Relaxed point defects in Sc2InN (P63/mmc)

Each is one defect in a periodic cell, named by the atoms that it adds and removes. Nearby atoms may have rearranged, and its site needn't be the most stable one. Unless it was free, the lattice is the bulk crystal's, which may come from another functional.

One interstitial F atom (FIn18N18Sc36), relaxed in PBEsol with the lattice free:
73
Lattice="4.8508 8.4018 0 4.8508 -8.4018 0 0 0 -14.9078" pbc="T T T"
Sc 4.862 -4.628 -13.796
Sc 1.671 0.9 -13.796
Sc 8.054 0.9 -13.796
Sc 3.247 -1.876 -13.738
Sc 6.478 -1.876 -13.738
Sc 4.862 0.923 -13.738
Sc 3.235 3.719 -13.732
Sc 6.489 3.719 -13.732
Sc 4.862 6.537 -13.732
In 4.862 -6.544 -11.703
In 3.253 -3.738 -11.189
In 6.471 -3.738 -11.189
In 1.637 -0.939 -11.189
In 4.862 -0.943 -11.191
In 8.087 -0.939 -11.189
In 3.246 1.848 -11.189
In 6.478 1.848 -11.189
In 4.862 4.658 -11.187
F 4.862 -6.544 -9.537
Sc 4.862 -4.648 -8.591
Sc 3.244 -1.877 -8.635
Sc 6.48 -1.877 -8.635
Sc 1.654 0.91 -8.591
Sc 4.862 0.926 -8.635
Sc 8.071 0.91 -8.591
Sc 3.255 3.73 -8.635
Sc 6.47 3.73 -8.635
Sc 4.862 6.515 -8.635
N 3.248 -5.612 -7.412
N 1.629 -2.809 -7.447
N 4.862 -2.796 -7.432
N 0.012 -0.006 -7.412
N 3.257 -0.016 -7.432
N 6.468 -0.016 -7.432
N 1.626 2.79 -7.412
N 4.862 2.79 -7.447
N 3.244 5.593 -7.447
Sc 4.862 4.658 -6.254
Sc 4.862 -6.544 -6.2
Sc 3.238 -3.741 -6.243
Sc 6.487 -3.741 -6.243
Sc 1.627 -0.95 -6.243
Sc 8.098 -0.95 -6.243
Sc 4.862 -0.943 -6.241
Sc 3.251 1.863 -6.243
Sc 6.474 1.863 -6.243
In 4.862 -4.671 -3.724
In 3.247 -1.876 -3.732
In 6.478 -1.876 -3.732
In 1.633 0.921 -3.724
In 4.862 0.923 -3.732
In 8.091 0.921 -3.724
In 3.252 3.729 -3.732
In 6.473 3.729 -3.732
In 4.862 6.518 -3.732
Sc 4.862 -6.544 -1.213
Sc 3.236 -3.738 -1.221
Sc 6.489 -3.738 -1.221
Sc 1.629 -0.954 -1.221
Sc 8.096 -0.954 -1.221
Sc 4.862 -0.943 -1.221
Sc 3.255 1.863 -1.221
Sc 6.47 1.863 -1.221
Sc 4.862 4.658 -1.201
N 1.624 -2.812 -0.017
N 4.862 -2.794 -0.039
N 3.259 -0.017 -0.039
N 6.465 -0.017 -0.039
N 1.64 2.798 -0.037
N 4.862 2.796 -0.017
N 8.085 2.798 -0.037
N 3.25 5.59 -0.017
N 4.862 8.38 -0.037
